Relaxed crystal structures

Co2MnSiO6 (P2/c), relaxed in r2SCAN+U:
{"group": "P2/c", "cell": {"a": 4.89, "b": 4.861, "c": 10.322, "beta": 104.81}, "sites": [["Co", "2a", 0, 0, 0], ["Co", "2b", 0.5, 0.5, 0], ["Mn", "2e", 0, 0.365, 0.25], ["Si", "2f", 0.5, 0.8693, 0.25], ["O", "4g", 0.1957, 0.2821, 0.4495], ["O", "4g", 0.2557, 0.0714, 0.163], ["O", "4g", 0.3453, 0.3301, 0.8375]]}

Co2MnSiO6 (R3), relaxed in r2SCAN+U:
{"group": "R3", "cell": {"a": 4.854, "c": 13.727}, "sites": [["Co", "3a", 0, 0, 0.36], ["Co", "3a", 0, 0, 0.6364], ["Mn", "3a", 0, 0, 0.1574], ["Si", "3a", 0, 0, 0.8408], ["O", "9b", 0.3368, 0.043, 0.2411], ["O", "9b", 0.6968, 0.9828, 0.7595]]}

Co2MnSiO6 (P-1), relaxed in r2SCAN+U:
{"group": "P-1", "cell": {"a": 5.712, "b": 8.016, "c": 5.137, "alpha": 66.73, "beta": 71.44, "gamma": 87.73}, "sites": [["Mn", "1a", 0, 0, 0], ["Mn", "1d", 0.5, 0, 0], ["Si", "2i", 0.2329, 0.3654, 0.0022], ["Co", "2i", 0.6278, 0.2008, 0.3312], ["Co", "2i", 0.8334, 0.359, 0.6371], ["O", "2i", 0.0039, 0.2401, 0.0036], ["O", "2i", 0.4747, 0.2424, -0.0078], ["O", "2i", 0.1701, 0.4065, 0.2979], ["O", "2i", 0.3082, 0.5526, 0.7024], ["O", "2i", 0.1817, 0.9125, 0.2778], ["O", "2i", 0.3355, 0.0495, 0.7136]]}

Co2MnSiO6 (Pna21), relaxed in r2SCAN+U:
{"group": "Pna2_1", "cell": {"a": 4.983, "b": 8.604, "c": 9.286}, "sites": [["Co", "4a", 0.6903, 0.8483, 0], ["Mn", "4a", 0.1784, 0.3365, 0.7729], ["Si", "4a", 0.8681, 0.6601, 0.7071], ["Co", "4a", 0.6651, 0.4723, 0.9919], ["O", "4a", 0.3478, 0.8409, 0.8805], ["O", "4a", 0.0124, 0.5053, 0.6418], ["O", "4a", 0.5585, 0.6929, 0.6497], ["O", "4a", 0.5283, 0.6826, 0.1385], ["O", "4a", 0.8503, 0.3203, 0.8701], ["O", "4a", 0.3348, 0.4857, 0.8812]]}

Co2MnSiO6 (P2/c), relaxed in r2SCAN+U:
{"group": "P2/c", "cell": {"a": 9.775, "b": 8.876, "c": 5.05, "beta": 104.69}, "sites": [["Co", "2e", 0, 0.909, 0.25], ["Co", "2e", 0, 0.2464, 0.25], ["Co", "2e", 0, 0.5927, 0.25], ["Co", "2f", 0.5, 0.1214, 0.25], ["Mn", "4g", 0.2539, 0.0911, 0.5309], ["Si", "4g", 0.2947, 0.4134, 0.2712], ["O", "4g", 0.134, 0.0648, 0.1587], ["O", "4g", 0.1245, 0.2352, 0.6199], ["O", "4g", 0.1211, 0.4163, 0.159], ["O", "4g", 0.3659, 0.0512, 0.891], ["O", "4g", 0.3554, 0.2482, 0.3889], ["O", "4g", 0.3508, 0.4601, 1.0074]]}

Co2MnSiO6 (P21/c), relaxed in r2SCAN+U:
{"group": "P2_1/c", "cell": {"a": 9.39, "b": 8.709, "c": 5.015, "beta": 97.62}, "sites": [["Mn", "4e", 0.9888, 0.8343, 0.4882], ["Co", "4e", 0.2752, 0.8436, 0.5786], ["Co", "4e", 0.2157, 0.0116, 0.056], ["Si", "4e", 0.4497, 0.1588, 0.7112], ["O", "4e", 0.1135, -0.0038, 0.3876], ["O", "4e", 0.1126, 0.1825, 0.8543], ["O", "4e", 0.1158, 0.8163, 0.8417], ["O", "4e", 0.3743, 0.8507, 0.248], ["O", "4e", 0.3664, 0.0114, 0.7968], ["O", "4e", 0.4038, 0.1955, 0.3899]]}

Co2MnSiO6 (P-1), relaxed in r2SCAN+U:
{"group": "P-1", "cell": {"a": 18.898, "b": 8.688, "c": 4.987, "alpha": 90.07, "beta": 83.44, "gamma": 81.37}, "sites": [["Co", "2i", 0.0222, 0.9105, 0.7412], ["Co", "2i", 0.0261, 0.4056, 0.2384], ["Co", "2i", 0.2598, 0.6745, 0.1487], ["Co", "2i", 0.2632, 0.4813, 0.6496], ["Co", "2i", 0.2331, 0.8563, 0.6518], ["Co", "2i", 0.2332, 0.3216, 0.1507], ["Co", "2i", 0.5002, 0.9098, 0.75], ["Co", "2i", 0.4999, 0.7322, 0.2496], ["Mn", "2i", 0.1282, 0.0412, 0.1995], ["Mn", "2i", 0.1232, 0.5421, 0.693], ["Mn", "2i", 0.1219, 0.208, 0.7024], ["Mn", "2i", 0.1161, 0.7133, 0.1964], ["Si", "2i", 0.3478, 0.9628, 0.171], ["Si", "2i", 0.3481, 0.1359, 0.6712], ["Si", "2i", 0.3989, 0.6272, 0.7322], ["Si", "2i", 0.3989, 0.4401, 0.2316], ["O", "2i", 0.0655, 0.8997, 0.3552], ["O", "2i", 0.0657, 0.4022, 0.8524], ["O", "2i", 0.0641, 0.7087, 0.8959], ["O", "2i", 0.064, 0.5774, 0.4145], ["O", "2i", 0.0667, 0.074, 0.9155], ["O", "2i", 0.0667, 0.2061, 0.397], ["O", "2i", 0.1793, 0.8495, 0.0304], ["O", "2i", 0.18, 0.3603, 0.5304], ["O", "2i", 0.1778, 0.0408, 0.5037], ["O", "2i", 0.1776, 0.1779, 0.9947], ["O", "2i", 0.1805, 0.6786, 0.4857], ["O", "2i", 0.1812, 0.5377, 0.9918], ["O", "2i", 0.3113, 0.6617, 0.7698], ["O", "2i", 0.3113, 0.4629, 0.2694], ["O", "2i", 0.3085, 0.828, 0.3121], ["O", "2i", 0.3096, 0.2968, 0.8141], ["O", "2i", 0.3214, -0.0016, 0.8698], ["O", "2i", 0.3219, 0.1181, 0.3698], ["O", "2i", 0.4357, 0.9291, 0.125], ["O", "2i", 0.4359, 0.1122, 0.626], ["O", "2i", 0.4405, 0.759, 0.6023], ["O", "2i", 0.4405, 0.2807, 0.1028], ["O", "2i", 0.424, 0.5809, 0.0338], ["O", "2i", 0.4237, 0.4698, 0.5339]]}

Co2MnSiO6 (P-1), relaxed in r2SCAN+U:
{"group": "P-1", "cell": {"a": 5.064, "b": 8.907, "c": 9.73, "alpha": 90.69, "beta": 102.93, "gamma": 89.89}, "sites": [["Co", "2i", 0.0179, 0.1084, 0.2558], ["Co", "2i", 0.2499, 0.0817, 0.9971], ["Co", "2i", 0.249, 0.4073, -0.0016], ["Co", "2i", 0.2517, 0.7619, 0.0031], ["Mn", "2i", 0.2444, 0.8903, 0.4993], ["Mn", "2i", 0.4928, 0.0926, 0.7428], ["Si", "2i", 0.2166, 0.5887, 0.2908], ["Si", "2i", 0.2836, 0.5918, 0.7106], ["O", "2i", 0.0583, 0.4606, 0.6644], ["O", "2i", 0.1121, 0.2333, 0.1004], ["O", "2i", 0.1424, 0.9267, 0.1085], ["O", "2i", 0.1529, 0.0452, 0.6231], ["O", "2i", 0.1506, 0.5993, 0.1167], ["O", "2i", 0.1713, 0.7465, 0.6361], ["O", "2i", 0.3271, 0.7453, 0.3649], ["O", "2i", 0.3518, 0.6003, 0.8859], ["O", "2i", 0.3583, 0.0376, 0.376], ["O", "2i", 0.3704, 0.9191, 0.8975], ["O", "2i", 0.3837, 0.2253, 0.8852], ["O", "2i", 0.4417, 0.4578, 0.3356]]}
